Relaxed point defects in Li3AlIn2Te6 (I-42d)

Each is one defect in a periodic cell, named by the atoms that it adds and removes. Nearby atoms may have rearranged, and its site needn't be the most stable one. Unless it was free, the lattice is the bulk crystal's, which may come from another functional.

Li in place of one Te atom (Al8In16Li25Te47, charge -3), loosely relaxed in r2SCAN+rVV10:
96
Lattice="-12.8203 0 0 -6.4101 -12.8203 0 3.2051 3.2051 18.4878" pbc="T T T"
Al -9.638 -9.689 0.044
Al -3.267 -3.265 0.042
Al -16.271 -9.09 0.185
Li -6.063 -6.963 0.269
Te -14.711 -11.186 1.191
Te -8.048 -4.848 1.316
Te -11.148 -1.557 1.291
Te -11.222 -8.107 1.42
Te -4.768 -1.62 1.441
Te -8.06 -11.062 1.541
Te -14.592 -4.832 1.502
Li -3.689 -6.993 2.513
In -6.22 -8.934 2.718
In -13.088 -9.743 2.854
In -12.827 -3.096 2.897
Li -9.665 -6.294 3.021
In -6.46 -3.25 2.99
Li -9.68 0.1 3.012
Li -3.227 0.098 3.031
Te -14.789 -8.095 4.32
Te -17.776 -11.107 4.441
Te -4.825 -5.002 4.44
Te -11.348 -11.2 4.601
Te -11.312 -4.662 4.575
Te -8.155 -1.674 4.568
Te -1.739 -1.639 4.572
Te -8.288 -8.034 4.729
In -11.557 -7.708 5.021
Li -13.945 -5.598 5.082
In -0.007 0.021 6.042
Li -16.145 -9.672 6.07
In -6.507 -0.062 6.149
In -6.549 -6.455 6.157
Li -9.675 -3.265 6.223
Li -3.311 -3.332 6.181
Li -9.753 -9.648 6.445
Te -14.524 -4.946 7.648
Te -14.564 -11.25 7.745
Te -4.806 -8.005 7.74
Te -4.795 -1.623 7.749
Te -8.112 -11.328 7.776
Te -11.203 -1.569 7.75
Te -8.109 -4.835 7.851
Te -11.265 -7.938 8.014
Al -3.244 -6.373 9.091
Li -12.906 -3.335 9.1
Li -6.468 -9.623 9.198
Al -3.226 -0.079 9.198
Al -9.677 -0.002 9.186
Li -12.862 -9.688 9.287
Al -9.606 -6.48 9.278
Li -6.435 -3.215 9.286
Te -14.526 -7.919 10.631
Te -1.638 -1.593 10.641
Te -11.178 -4.88 10.696
Te -4.819 -4.943 10.688
Te -8.075 -1.474 10.68
Te -4.794 1.416 10.697
Te 1.576 1.515 10.656
Te -7.998 -7.958 10.77
In -16.066 -9.6 12.228
Li -12.859 -6.419 12.237
In -3.219 -3.261 12.242
Li -0.061 -0.013 12.236
In -9.648 -9.664 12.259
Li -6.394 -6.421 12.344
In -9.642 -3.177 12.268
Li -6.445 -0.017 12.351
Te -11.266 -8.011 13.824
Te -11.252 -1.512 13.836
Te -4.845 -8.027 13.9
Te -7.982 -4.795 13.852
Te -1.596 -4.837 13.87
Te -4.798 -1.604 13.874
Te -1.639 1.505 13.886
Te -8.057 1.6 13.866
Li -9.593 -6.445 15.331
Li -3.23 -6.421 15.42
Li -9.637 0.01 15.435
In -6.455 -9.669 15.495
In -12.936 -9.521 15.53
In -12.749 -3.218 15.475
In -6.373 -3.225 15.526
Li -3.179 -0.116 15.513
Te -11.149 -4.918 16.919
Te -8.032 -7.948 17.02
Te -8.018 -1.538 17.036
Te -4.872 1.493 16.954
Te -14.419 -7.764 17.087
Te -4.823 -4.938 17.102
Te 1.529 1.466 17.084
Te -1.61 -1.701 17.16
Li -3.308 -9.455 18.436
Al -6.408 -0.018 18.449
Li -9.68 -3.228 18.471
Li -3.288 3.188 18.451

Li in place of one Te atom (Al8In16Li25Te47, charge +2, atomic moments summing to 0.5 μB), relaxed in r2SCAN+rVV10:
96
Lattice="-12.8203 0 0 -6.4101 -12.8203 0 3.2051 3.2051 18.4878" pbc="T T T"
Li -6.427 -12.791 0.001
Li -12.804 -12.64 0.026
Al -16.043 -9.543 0
Li -12.881 -6.39 0.03
Te -8.19 -11.222 1.376
Te -11.076 -8.012 1.377
Te -8.158 -4.835 1.443
Te -4.782 -1.601 1.433
Te -4.597 -7.94 1.486
Te -14.6 -4.778 1.47
Te -11.177 -1.645 1.456
Te -14.585 -11.082 1.631
Li -8.562 -0.951 1.822
In -7.273 -8.624 2.076
In -12.685 -9.515 3.017
In -12.834 -3.27 2.996
In -6.438 -3.25 2.979
Li -3.282 0.058 3.008
Li -9.567 -6.521 3.178
Li -3.213 -6.378 3.186
Te -1.681 -1.588 4.537
Te -8.086 -1.515 4.54
Li -15.116 -11.234 4.554
Te -11.202 -4.847 4.599
Te -11.162 -11.212 4.652
Te -14.473 -8.097 4.679
Te -4.858 -4.778 4.655
Te -8.041 -8.164 4.785
Li -9.605 -3.223 6.083
Li -3.235 -3.21 6.145
In -12.827 -6.386 6.23
In -6.523 -6.372 6.216
In -6.299 -0.113 6.211
Li -9.706 -9.636 6.289
In -0.431 -0.485 6.685
Li -15.033 -8.669 7.367
Te -14.66 -11.37 7.561
Te -4.791 -7.926 7.785
Te -8.189 -4.805 7.817
Te -1.741 -4.816 7.784
Te -11.11 -1.708 7.831
Te -8.165 -11.256 7.919
Te -11.227 -8.011 7.852
Te -4.699 -1.646 7.857
Li -12.865 -9.813 9.192
Li -6.372 -9.599 9.262
Al -9.678 -6.413 9.266
Al -3.328 -6.334 9.27
Li -12.856 -3.306 9.33
Li -6.47 -3.236 9.266
Al -9.669 -0.007 9.271
Al -3.286 -0.019 9.38
Te -14.512 -7.985 10.534
Te -8.09 -7.97 10.647
Te -1.654 -1.552 10.719
Te -8.052 -1.494 10.672
Te 1.598 1.507 10.699
Te -11.227 -4.932 10.759
Te -4.836 -4.847 10.767
Te -4.886 1.476 10.774
Li -12.927 -6.479 12.244
In -16.029 -9.612 12.272
In -9.67 -9.603 12.283
Li -6.452 -6.474 12.262
In -9.633 -3.186 12.268
Li -0.031 -0.021 12.302
In -3.223 -3.196 12.365
Li -6.483 -0.044 12.394
Te -11.311 -7.991 13.848
Te -8.001 -4.839 13.8
Te -1.657 1.545 13.836
Te -4.825 -7.983 13.852
Te -1.618 -4.876 13.888
Te -11.245 -1.574 13.86
Te -4.814 -1.535 13.94
Te -8.047 1.584 13.915
Li -9.689 -6.352 15.289
In -6.438 -9.654 15.414
In -6.424 -3.236 15.445
Li -9.685 0.01 15.434
In -12.86 -9.598 15.522
Li -3.228 -6.426 15.452
In -12.818 -3.228 15.469
Li -3.262 0.102 15.509
Te -8.108 -7.917 16.859
Te -11.2 -4.904 17.028
Te -4.866 -4.916 17.047
Te -8.064 -1.564 16.99
Te -1.593 -1.477 16.977
Te -14.413 -7.89 17.098
Te 1.556 1.542 17.056
Te -4.897 1.566 17.211
Al -6.5 -6.528 18.358
Li -3.129 -3.178 18.446
Al -6.535 -0.086 18.471
Al -0.046 0.02 18.459

Li in place of one Te atom (Al8In16Li25Te47, charge -2, atomic moments summing to 0.5 μB), relaxed in r2SCAN+rVV10:
96
Lattice="-12.8203 0 0 -6.4101 -12.8203 0 3.2051 3.2051 18.4878" pbc="T T T"
Al -9.6 -9.67 0.023
Al -3.277 -3.239 0.019
Al -16.35 -9.597 0.22
Li -6.498 -6.507 0.17
Te -14.639 -11.365 1.283
Te -11.204 -1.529 1.316
Te -11.225 -8.103 1.367
Te -8.14 -4.709 1.415
Te -4.736 -1.583 1.444
Te -7.982 -11.021 1.51
Te -14.566 -4.798 1.452
In -5.882 -9.086 2.511
Li -3.475 -6.656 2.723
In -13.039 -9.746 2.843
In -12.836 -3.106 2.931
Li -9.682 -6.307 2.998
In -6.412 -3.182 3.034
Li -3.16 0.136 3.012
Li -9.669 -0.03 3.08
Te -17.671 -11.132 4.446
Te -14.677 -8.088 4.358
Te -8.059 -8.052 4.463
Te -4.783 -4.912 4.503
Te -11.315 -11.202 4.589
Te -11.295 -4.668 4.588
Te -8.109 -1.666 4.645
Te -1.727 -1.605 4.579
In -11.398 -7.739 4.947
Li -13.739 -5.726 5.393
In 0.006 0.046 6.048
Li -16.088 -9.66 6.084
In -6.518 -6.476 6.105
Li -9.672 -3.27 6.236
Li -3.262 -3.27 6.218
In -6.48 -0.012 6.203
Li -9.564 -9.629 6.271
Te -4.792 -8.009 7.717
Te -11.203 -1.565 7.735
Te -8.083 -11.297 7.773
Te -14.564 -11.238 7.789
Te -14.566 -4.884 7.761
Te -8.095 -4.873 7.788
Te -4.773 -1.591 7.775
Te -11.163 -8.014 7.917
Al -3.295 -6.369 9.134
Li -12.903 -3.274 9.148
Li -6.446 -9.611 9.21
Al -9.592 -6.494 9.231
Li -6.452 -3.223 9.244
Al -9.688 -0.015 9.201
Al -3.216 -0.032 9.21
Li -12.852 -9.629 9.254
Te -14.547 -7.918 10.627
Te -11.196 -4.918 10.642
Te -4.891 -4.947 10.712
Te -1.649 -1.552 10.675
Te -8.111 -1.53 10.678
Te -4.802 1.467 10.683
Te 1.546 1.484 10.673
Te -7.986 -7.932 10.763
In -16.084 -9.619 12.207
In -9.651 -9.622 12.242
Li -12.865 -6.427 12.213
In -3.256 -3.256 12.211
In -9.686 -3.235 12.268
Li -6.453 -0.032 12.275
Li -0.061 -0.03 12.308
Li -6.463 -6.395 12.414
Te -11.27 -7.973 13.834
Te -1.638 -4.866 13.833
Te -4.842 -1.605 13.839
Te -8.071 1.554 13.816
Te -4.846 -8.026 13.879
Te -11.289 -1.603 13.894
Te -1.678 1.527 13.876
Te -8.11 -4.845 13.951
In -12.916 -9.585 15.43
Li -3.251 -6.42 15.406
Li -9.647 -0.024 15.408
In -6.473 -9.653 15.454
Li -9.751 -6.416 15.531
In -12.878 -3.263 15.501
In -6.433 -3.211 15.484
Li -3.232 -0.099 15.458
Te -4.889 1.495 16.938
Te -14.522 -7.941 17.014
Te -8.007 -7.934 17.03
Te -8.037 -1.531 17.047
Te 1.499 1.448 17.015
Te -4.833 -4.899 17.059
Te -1.673 -1.636 17.148
Te -11.426 -4.951 17.16
Li -3.396 -9.556 18.428
Li -9.706 -3.239 18.448
Al -6.468 0.047 18.442
Li -3.231 3.141 18.386

Li in place of one In atom (Al8In15Li25Te48, charge -1, atomic moments summing to 0.6 μB), relaxed in r2SCAN+rVV10:
96
Lattice="-12.8203 0 0 -6.4101 -12.8203 0 3.2051 3.2051 18.4878" pbc="T T T"
Li -19.227 -12.818 0.002
Al -16.025 -9.595 0.008
Al -9.613 -9.615 0.01
Li -12.819 -6.385 0.036
Li -6.404 -6.427 0.023
Al -9.614 -3.216 -0.002
Al -3.204 -3.212 0.003
Te -14.501 -11.194 1.422
Te -8.109 -11.203 1.438
Te -8.093 -4.791 1.448
Te -11.117 -1.628 1.428
Te -4.734 -1.625 1.425
Te -4.726 -8.056 1.479
Te -11.132 -8.035 1.455
Te -14.501 -4.751 1.478
In -12.831 -9.617 3.035
In -6.407 -3.201 3.034
Li -9.613 0.022 3.036
Li -3.218 -0.01 3.039
In -6.364 -9.714 3.068
Li -9.622 -6.401 3.07
Li -3.204 -6.403 3.062
In -12.868 -3.096 3.073
Te -17.757 -11.479 4.63
Te -11.185 -11.209 4.615
Te -14.498 -8.049 4.638
Te -8.006 -8.013 4.593
Te -11.227 -4.793 4.602
Te -4.732 -4.759 4.64
Te -8.051 -1.602 4.608
Te -1.488 -1.34 4.633
Li -16.111 -9.764 6.131
Li -3.114 -3.056 6.147
Li -9.601 -9.598 6.2
In -12.852 -6.398 6.208
In -6.375 -6.418 6.207
Li -9.629 -3.208 6.209
In -6.411 0.001 6.22
Li 0.008 0.008 6.547
Te -8.197 -11.276 7.745
Te -14.506 -11.248 7.802
Te -11.15 -7.981 7.771
Te -4.709 -8.031 7.775
Te -14.52 -4.795 7.783
Te -8.08 -4.844 7.771
Te -11.051 -1.559 7.759
Te -4.733 -1.576 7.806
Li -6.47 -9.716 9.16
Li -12.808 -9.618 9.237
Al -9.612 -6.414 9.213
Al -3.203 -6.415 9.205
Li -6.42 -3.214 9.242
Li -12.75 -3.124 9.18
Al -9.581 -0.093 9.23
Al -3.245 0.084 9.235
Te -1.651 -1.492 10.648
Te 1.645 1.481 10.649
Te -14.444 -7.92 10.672
Te -8.037 -7.948 10.653
Te -11.189 -4.894 10.664
Te -4.786 -4.915 10.676
Te -7.954 -1.505 10.754
Te -4.866 1.499 10.76
In -16.047 -9.628 12.22
In -9.633 -9.615 12.238
In -9.594 -3.212 12.231
In -3.184 -3.2 12.223
Li -12.805 -6.408 12.277
Li -6.427 -6.43 12.272
Li -0.003 -0.005 12.261
Li -6.413 -0.005 12.418
Te -4.808 -7.977 13.845
Te -1.597 -4.846 13.845
Te -11.211 -1.576 13.838
Te -1.601 1.573 13.844
Te -11.21 -7.967 13.868
Te -8.016 -4.859 13.86
Te -4.771 -1.601 13.891
Te -8.05 1.594 13.891
In -6.411 -9.614 15.448
Li -9.621 -6.399 15.45
Li -3.208 -6.405 15.419
In -12.816 -3.206 15.442
Li -9.629 -0.016 15.437
Li -3.183 0.005 15.437
In -12.828 -9.596 15.463
In -6.407 -3.226 15.459
Te -14.404 -7.903 17.044
Te -7.987 -7.922 17.036
Te -4.824 -4.9 17.047
Te -7.99 -1.529 17.035
Te -1.578 -1.533 17.045
Te -4.836 1.511 17.026
Te 1.579 1.513 17.037
Te -11.234 -4.869 17.055
Li -9.618 -9.617 18.463

Al in place of one Te atom (Al9In16Li24Te47, charge +1), relaxed in r2SCAN+rVV10:
96
Lattice="-12.8203 0 0 -6.4101 -12.8203 0 3.2051 3.2051 18.4878" pbc="T T T"
Li -12.816 -12.684 0.043
Li -6.504 -6.388 0.084
Al -9.608 -3.087 0.062
Te -8.364 -11.146 1.229
Te -11.199 -7.935 1.43
Te -14.606 -4.793 1.425
Te -14.538 -11.074 1.479
Te -4.792 -8.085 1.45
Te -8.2 -4.716 1.538
Te -4.801 -1.622 1.45
Te -11.323 -1.455 1.6
Li -9.029 -0.42 2.686
In -6.355 -9.957 2.827
In -12.787 -9.554 3.049
Li -3.254 -6.47 3.035
Li -3.301 0.055 2.951
Li -9.576 -6.526 3.137
In -12.934 -3.318 3.054
In -6.376 -3.257 3.088
Al -12.183 0.405 3.794
Te -7.861 -8.212 4.529
Te -1.424 -1.292 4.489
Te -11.158 -11.175 4.631
Te -14.447 -7.978 4.634
Te -11.192 -4.802 4.635
Te -4.698 -4.821 4.651
Te -7.986 -1.672 4.756
Li -3.091 -3.093 6.111
Li -9.477 -9.646 6.211
In -6.365 -6.506 6.168
In -6.324 0.018 6.249
Li -15.873 -9.538 6.296
In -12.794 -6.411 6.278
Li -9.629 -3.245 6.276
In -12.089 0.148 6.443
Te -7.9 -11.348 7.714
Te -8.064 -4.925 7.739
Te -14.554 -11.34 7.796
Te -11.092 -8.034 7.786
Te -4.718 -8.044 7.828
Te -14.524 -4.812 7.785
Te -4.631 -1.587 7.776
Te -11.047 -1.795 8.103
Li -12.851 -9.635 9.2
Al -9.57 -6.461 9.248
Al -3.218 -6.404 9.248
Li -6.392 -3.234 9.165
Al -3.074 -0.009 9.203
Li -6.41 -9.676 9.292
Li -12.899 -3.326 9.412
Al -9.52 -0.108 9.391
Te -4.723 1.517 10.575
Te -14.433 -7.913 10.668
Te -7.987 -7.937 10.723
Te -11.13 -4.953 10.728
Te -4.806 -4.885 10.69
Te -11.134 1.481 10.722
Te -7.884 -1.559 10.792
Te -1.61 -1.521 10.754
In -9.631 -9.623 12.234
In -16.016 -9.583 12.277
Li -12.87 -6.375 12.295
Li -6.426 -6.36 12.346
In -9.593 -3.198 12.287
In -3.263 -3.171 12.292
Li -0.005 0.036 12.33
Li -6.331 0.097 12.293
Te -11.271 -7.985 13.803
Te -4.813 -7.961 13.877
Te -8.001 -4.764 13.94
Te -1.658 -4.827 13.874
Te -11.229 -1.562 13.863
Te -4.801 -1.474 13.902
Te -8.011 1.578 13.865
Te -1.657 1.568 13.88
Li -9.727 -6.347 15.325
In -12.855 -9.576 15.448
In -6.483 -9.569 15.435
In -12.869 -3.176 15.446
Li -9.666 0.056 15.413
Li -3.272 -6.353 15.472
In -6.448 -3.044 15.499
Li -3.234 0.058 15.533
Te -8.139 -7.861 16.917
Te -14.432 -7.902 17.04
Te -11.264 -4.854 17.011
Te -4.911 -4.791 17.034
Te 1.491 1.525 17.008
Te -1.646 -1.542 17.077
Te -8.039 -1.348 17.129
Te -4.854 1.638 17.128
Al -6.597 -6.299 18.345
Li -3.371 -9.524 18.4
Al -12.856 -6.352 18.443
Li -9.672 -3.142 18.461
Al -0.081 0.026 18.468

Al in place of one Te atom (Al9In16Li24Te47, charge +3), relaxed in r2SCAN+rVV10:
96
Lattice="-12.8203 0 0 -6.4101 -12.8203 0 3.2051 3.2051 18.4878" pbc="T T T"
Al -3.17 -3.171 0.022
Li -12.884 -12.763 0.085
Al -15.964 -6.859 0.154
Te -8.143 -11.233 1.398
Te -11.164 -8.032 1.443
Te -11.23 -1.669 1.404
Te -4.774 -1.692 1.417
Te -14.571 -11.061 1.484
Te -14.539 -4.881 1.455
Te -8.184 -4.757 1.481
Li -9.679 -6.418 3.011
Li -3.242 -0.092 3.006
Li -9.731 0.041 2.954
In -12.773 -9.628 3.079
In -6.507 -3.174 3.056
In -12.638 -3.185 3.245
Li -3.094 -6.237 3.399
In -6.969 -9.981 3.52
Te -11.147 -11.271 4.61
Te -1.661 -1.658 4.628
Te -8.123 -1.503 4.567
Te -17.673 -11.256 4.671
Te -14.436 -8.053 4.664
Te -8.198 -7.914 4.74
Te -11.137 -4.913 4.738
Te -4.92 -4.805 4.663
Li -16.081 -9.599 6.197
Li -3.258 -3.251 6.191
Li -9.561 -3.175 6.193
In -6.436 0.007 6.227
Li -9.725 -9.639 6.276
In -0.029 -0.105 6.347
In -12.856 -6.46 6.352
In -6.435 -6.416 6.376
Te -8.136 -11.265 7.804
Te -14.547 -11.217 7.759
Te -4.738 -8.028 7.846
Te -1.735 -4.825 7.815
Te -11.098 -1.639 7.85
Te -4.749 -1.6 7.762
Te -11.184 -8.042 7.905
Te -8.162 -4.839 7.861
Li -6.417 -3.206 9.232
Al -9.598 0.018 9.248
Al -3.261 -0.026 9.243
Li -12.883 -9.682 9.306
Li -6.442 -9.654 9.268
Al -9.641 -6.454 9.313
Al -3.226 -6.416 9.276
Li -12.83 -3.247 9.255
Te -1.636 -1.531 10.643
Te -8.052 -7.984 10.73
Te -14.469 -7.939 10.698
Te -11.206 -4.898 10.72
Te -4.831 -4.908 10.689
Te -7.96 -1.454 10.668
Te -4.832 1.456 10.724
Te 1.63 1.514 10.69
In -9.55 -3.171 12.149
In -3.231 -3.197 12.195
Li -0.078 0.045 12.218
In -9.648 -9.685 12.28
In -16.045 -9.612 12.276
Li -12.812 -6.464 12.26
Li -6.401 -6.464 12.283
Li -6.412 0 12.42
Te -11.158 -1.46 13.704
Te -1.657 -4.919 13.779
Te -7.963 -4.797 13.772
Te -11.21 -7.978 13.859
Te -4.829 -7.998 13.897
Te -4.72 -1.571 13.916
Te -1.631 1.5 13.923
Te -8.029 1.628 13.934
In -12.66 -3.305 15.025
Li -9.373 -6.555 15.236
Li -3.212 -6.446 15.434
In -6.384 -3.219 15.41
Li -9.625 0.015 15.425
In -6.439 -9.641 15.453
In -12.821 -9.548 15.493
Li -3.259 0.024 15.535
Te -10.996 -4.826 16.782
Te -4.852 -4.957 17.024
Te -7.958 -1.491 16.961
Te -8.018 -7.982 17.077
Te -14.339 -7.766 17.112
Te -1.318 -1.844 17.126
Te 1.585 1.511 17.054
Te -4.849 1.577 17.109
Li -3.533 -3.019 18.298
Li -15.984 -9.558 18.441
Al -12.673 -6.239 18.42
Li -9.464 -3.147 18.423
Al -6.479 -6.403 18.475
Al -6.439 0.01 18.459

Al in place of one Te atom (Al9In16Li24Te47, charge +5), relaxed in r2SCAN+rVV10:
96
Lattice="-12.8203 0 0 -6.4101 -12.8203 0 3.2051 3.2051 18.4878" pbc="T T T"
Li -19.212 -12.81 0.022
Al -9.642 -9.618 0.015
Li -12.519 -6.348 0.034
Al -9.628 -3.227 0.036
Al -3.236 -2.994 0.02
Li -6.477 0.017 0.137
Te -8.078 -11.207 1.416
Te -14.523 -4.739 1.445
Te -11.216 -1.663 1.429
Te -11.1 -8.04 1.484
Te -8.145 -4.761 1.527
Te -4.805 -1.641 1.516
Te -14.55 -11.105 1.606
Li -9.625 -6.415 3.045
Li -3.166 -0.06 3.015
Li -9.76 -0.017 3.025
In -12.689 -9.569 3.16
In -6.506 -3.182 3.152
Li -3 -6.13 3.468
In -12.417 -2.979 3.516
In -6.945 -9.964 3.569
Te -11.134 -11.306 4.626
Te -8.132 -1.508 4.629
Te -17.669 -11.266 4.703
Te -14.429 -8.043 4.679
Te -4.907 -4.812 4.718
Te -1.649 -1.624 4.704
Te -8.201 -7.924 4.778
Te -11.104 -4.959 4.8
Li -16.069 -9.612 6.198
Li -3.252 -3.253 6.234
Li -9.552 -3.189 6.246
Li -9.74 -9.651 6.285
In -6.445 0.021 6.277
In -12.874 -6.469 6.43
In -6.429 -6.448 6.41
In -0.036 -0.039 6.435
Te -14.55 -11.196 7.788
Te -4.735 -8.072 7.847
Te -4.727 -1.575 7.771
Te -8.144 -11.203 7.86
Te -11.186 -8.075 7.936
Te -8.16 -4.859 7.869
Te -1.762 -4.834 7.859
Te -11.109 -1.638 7.861
Li -6.421 -3.198 9.168
Al -9.605 0.017 9.244
Li -12.899 -9.674 9.349
Li -6.449 -9.618 9.326
Al -9.644 -6.461 9.313
Al -3.268 -6.443 9.283
Li -12.847 -3.235 9.257
Al -3.263 0.006 9.259
Te -7.957 -1.479 10.629
Te -14.506 -7.945 10.727
Te -11.24 -4.914 10.701
Te -4.917 -4.936 10.652
Te -1.649 -1.525 10.651
Te 1.592 1.477 10.687
Te -8.047 -7.934 10.773
Te -4.843 1.464 10.75
In -9.562 -3.19 12.071
In -3.304 -3.217 12.085
In -9.644 -9.665 12.247
In -16.096 -9.639 12.248
Li -12.778 -6.523 12.236
Li -0.093 0.032 12.232
Li -6.437 -6.406 12.365
Li -6.394 -0.075 12.366
Te -1.741 -5.004 13.662
Te -11.133 -1.469 13.696
Te -8.085 -4.777 13.84
Te -8.108 1.475 13.828
Te -11.266 -8.043 13.898
Te -4.828 -7.996 13.901
Te -4.74 -1.641 13.895
Te -1.617 1.54 13.901
In -12.827 -3.276 14.75
Li -9.183 -6.844 15.07
Li -3.46 0.22 15.308
In -12.854 -9.793 15.355
Li -3.247 -6.419 15.419
In -6.418 -3.242 15.41
In -6.45 -9.609 15.457
Li -9.648 -0.017 15.476
Te -11.205 -4.816 16.872
Te -14.383 -7.954 16.959
Te -4.857 -4.956 17.02
Te -1.394 -1.646 16.959
Te -7.942 -1.484 16.982
Te 1.592 1.556 17.042
Te -8.02 -7.997 17.156
Te -4.859 1.565 17.151
Al -12.366 -6.913 18.037
Li -3.647 -2.86 18.124
Al -12.409 -2.95 18.167

Al in place of one Te atom (Al9In16Li24Te47, charge -1), relaxed in r2SCAN+rVV10:
96
Lattice="-12.8203 0 0 -6.4101 -12.8203 0 3.2051 3.2051 18.4878" pbc="T T T"
Al -9.61 -9.619 0.017
Al -16.061 -9.513 0.002
Li -12.853 -6.379 0.009
Al -9.64 -3.185 0.02
Al -3.204 -3.179 0.005
Li -6.472 -12.761 0.056
Te -14.417 -11.109 1.307
Te -11.135 -7.997 1.421
Te -4.784 -8.015 1.433
Te -8.109 -4.78 1.437
Te -8.13 -11.14 1.489
Te -14.498 -4.724 1.471
Te -11.143 -1.589 1.474
Te -4.73 -1.624 1.464
Li -9.126 -0.249 2.758
In -12.777 -9.613 3.001
Li -3.226 -6.428 2.967
In -6.337 -3.302 3.042
Li -9.619 -6.396 3.051
In -12.875 -3.117 3.111
Li -3.157 -0.023 3.055
In -6.191 -9.84 3.234
Al -17.332 -11.755 4.198
Te -8.025 -8.025 4.536
Te -11.175 -11.222 4.622
Te -14.467 -8.018 4.566
Te -11.204 -4.795 4.617
Te -8 -1.743 4.648
Te -4.697 -4.858 4.666
Te -1.524 -1.436 4.725
Li -9.572 -9.572 6.178
In -12.837 -6.41 6.201
In -6.484 -6.423 6.169
Li -3.152 -3.114 6.153
In -6.409 -0.035 6.179
In 0.285 0.357 6.236
Li -15.923 -9.51 6.277
Li -9.721 -3.177 6.274
Te -14.595 -11.336 7.74
Te -8.17 -11.238 7.838
Te -11.17 -8.01 7.788
Te -4.81 -8.031 7.779
Te -14.56 -4.856 7.775
Te -8.134 -4.835 7.8
Te -4.753 -1.596 7.806
Te -11.243 -1.631 7.911
Li -12.882 -9.679 9.184
Al -3.252 -6.454 9.203
Al -9.65 -6.423 9.234
Li -6.442 -3.222 9.247
Li -6.49 -9.648 9.271
Li -12.896 -3.26 9.3
Al -9.662 -0.103 9.258
Al -3.255 0.011 9.251
Te -14.464 -7.951 10.645
Te -8.076 -7.917 10.711
Te -11.221 -4.925 10.713
Te -4.813 -4.93 10.673
Te -8.012 -1.516 10.732
Te -1.681 -1.521 10.702
Te -4.868 1.496 10.718
Te 1.62 1.501 10.678
In -16.039 -9.628 12.249
In -9.668 -9.623 12.257
Li -12.87 -6.434 12.29
Li -6.436 -6.413 12.307
In -9.63 -3.209 12.256
In -3.243 -3.228 12.258
Li -0.033 0.007 12.271
Li -6.439 -0.003 12.376
Te -4.805 -7.973 13.845
Te -11.238 -1.549 13.833
Te -11.256 -7.977 13.868
Te -8.03 -4.833 13.873
Te -1.624 -4.841 13.866
Te -4.818 -1.592 13.884
Te -8.044 1.585 13.898
Te -1.624 1.582 13.857
Li -9.644 -6.403 15.419
Li -3.217 -6.416 15.446
In -12.84 -3.172 15.446
Li -9.647 -0.005 15.441
Li -3.224 0.016 15.429
In -12.858 -9.586 15.5
In -6.413 -9.602 15.452
In -6.427 -3.209 15.491
Te -7.991 -7.901 17.005
Te -4.838 -4.892 17.037
Te -11.246 -4.849 17.004
Te -8.008 -1.499 17.049
Te -1.586 -1.48 17.034
Te -4.853 1.526 17.047
Te 1.582 1.539 17.039
Te -14.42 -7.898 17.08
Li -9.564 -9.624 18.43
Li -3.209 -3.195 18.471

Al in place of one Te atom (Al9In16Li24Te47, charge -3), relaxed in r2SCAN+rVV10:
96
Lattice="-12.8203 0 0 -6.4101 -12.8203 0 3.2051 3.2051 18.4878" pbc="T T T"
Li -6.382 -0.056 0.013
Li -6.495 -12.685 0.077
Al -9.807 -9.587 0.112
Li -12.87 -6.353 0.074
Al -3.166 -3.201 0.116
Te -4.852 -7.962 1.22
Te -14.359 -11.068 1.311
Te -11.148 -1.59 1.345
Te -8.087 -4.773 1.392
Te -8.216 -11.088 1.476
Te -4.693 -1.616 1.543
Te -11.308 -8.008 1.578
Te -14.513 -4.762 1.629
Li -9.27 -0.187 2.692
Li -9.673 -6.31 3.047
In -6.237 -9.735 3.136
Li -3.353 -6.651 3.082
In -6.368 -3.293 3.075
In -12.743 -3.091 3.138
Li -3.157 0.075 3.166
In -13.134 -9.391 3.404
Al -17.035 -11.185 4.064
Te -8.052 -7.959 4.527
Te -8.014 -1.642 4.606
Te -11.262 -11.112 4.671
Te -15.644 -8.927 4.674
Te -4.696 -4.822 4.689
Te -11.096 -4.667 4.666
Te -1.306 -1.278 4.715
In -12.84 -6.923 5.511
Li -2.935 -3.102 6.14
In 0.642 0.508 6.065
Li -9.527 -9.567 6.245
In -6.467 -6.424 6.186
In -6.365 -0.034 6.199
Li -9.603 -3.134 6.286
Li -16.525 -10.114 6.863
Te -14.421 -5.105 7.497
Te -8.031 -11.285 7.748
Te -11.116 -7.971 7.742
Te -8.085 -4.81 7.835
Te -4.666 -1.632 7.77
Te -14.407 -11.362 7.942
Te -11.135 -1.553 7.86
Te -4.924 -7.961 7.969
Li -12.916 -3.334 9.002
Al -3.16 -6.386 9.107
Li -12.706 -9.58 9.24
Al -9.659 -6.431 9.185
Al -3.14 0.007 9.166
Li -6.567 -9.672 9.347
Li -6.362 -3.217 9.252
Al -9.555 -0.131 9.313
Te -14.438 -7.91 10.64
Te -11.262 -4.898 10.64
Te -1.58 -1.564 10.619
Te -8.073 -7.868 10.749
Te -4.718 -4.906 10.67
Te -4.752 1.455 10.699
Te 1.676 1.498 10.679
Te -7.968 -1.583 10.802
In -16.015 -9.581 12.232
In -9.636 -9.611 12.249
In -9.666 -3.265 12.233
In -3.187 -3.175 12.231
Li -0.011 0.004 12.241
Li -12.877 -6.376 12.29
Li -6.357 -6.4 12.293
Li -6.384 0.012 12.357
Te -11.277 -7.989 13.84
Te -8.038 -4.88 13.838
Te -11.224 -1.56 13.824
Te -4.787 -7.976 13.891
Te -1.634 -4.802 13.91
Te -4.798 -1.593 13.898
Te -8.033 1.583 13.87
Te -1.577 1.6 13.85
Li -9.665 -6.427 15.399
Li -9.663 0.029 15.43
Li -3.183 0.032 15.407
In -12.862 -9.593 15.492
In -6.411 -9.592 15.516
Li -3.262 -6.351 15.501
In -12.809 -3.161 15.48
In -6.478 -3.222 15.453
Te -14.42 -7.886 17.042
Te -8.073 -7.937 17.025
Te -11.212 -4.848 17.006
Te -8.036 -1.505 17.018
Te -1.537 -1.421 17.038
Te -4.835 1.513 17.01
Te -4.992 -4.908 17.082
Te 1.589 1.536 17.101
Li -3.271 -3.142 18.318
Al -12.824 -6.345 18.484
Al -6.431 0.004 18.464
